Relaxed crystal structures

Ta3Zn2N (P4132), relaxed in r2SCAN:
{"group": "P4_132", "cell": {"a": 6.949}, "sites": [["Ta", "12d", 0.125, 0.2068, 0.4568], ["Zn", "8c", 0.0713, 0.0713, 0.0713], ["N", "4a", 0.375, 0.375, 0.375]]}

LaTaN3 (Imma), relaxed in r2SCAN:
{"group": "Imma", "cell": {"a": 5.726, "b": 8.084, "c": 5.807}, "sites": [["La", "4e", 0, 0.25, 0.4953], ["Ta", "4a", 0, 0, 0], ["N", "4e", 0, 0.25, 0.9226], ["N", "8g", 0.25, 0.0411, 0.25]]}

LaTaN3 (Cm), relaxed in r2SCAN:
{"group": "Cm", "cell": {"a": 8.415, "b": 8.048, "c": 8.265, "beta": 94.21}, "sites": [["La", "4b", 0, 0.24, 0], ["La", "4b", 0.0256, 0.2461, 0.4507], ["Ta", "2a", 0.2489, 0, 0.7352], ["Ta", "2a", 0.2622, 0, 0.2344], ["Ta", "2a", 0.691, 0, 0.7692], ["Ta", "2a", 0.7641, 0, 0.2246], ["N", "2a", 0.1854, 0, 0.0008], ["N", "2a", 0.2702, 0, 0.5028], ["N", "2a", 0.4664, 0, 0.8181], ["N", "2a", 0.4992, 0, 0.2273], ["N", "2a", 0.7641, 0, 0.5138], ["N", "2a", 0.7942, 0, 0.9883], ["N", "2a", 0.8875, 0, 0.609], ["N", "2a", 0.9947, 0, 0.2776], ["N", "4b", 0.1767, 0.2454, 0.7468], ["N", "4b", 0.2414, 0.2534, 0.258]]}
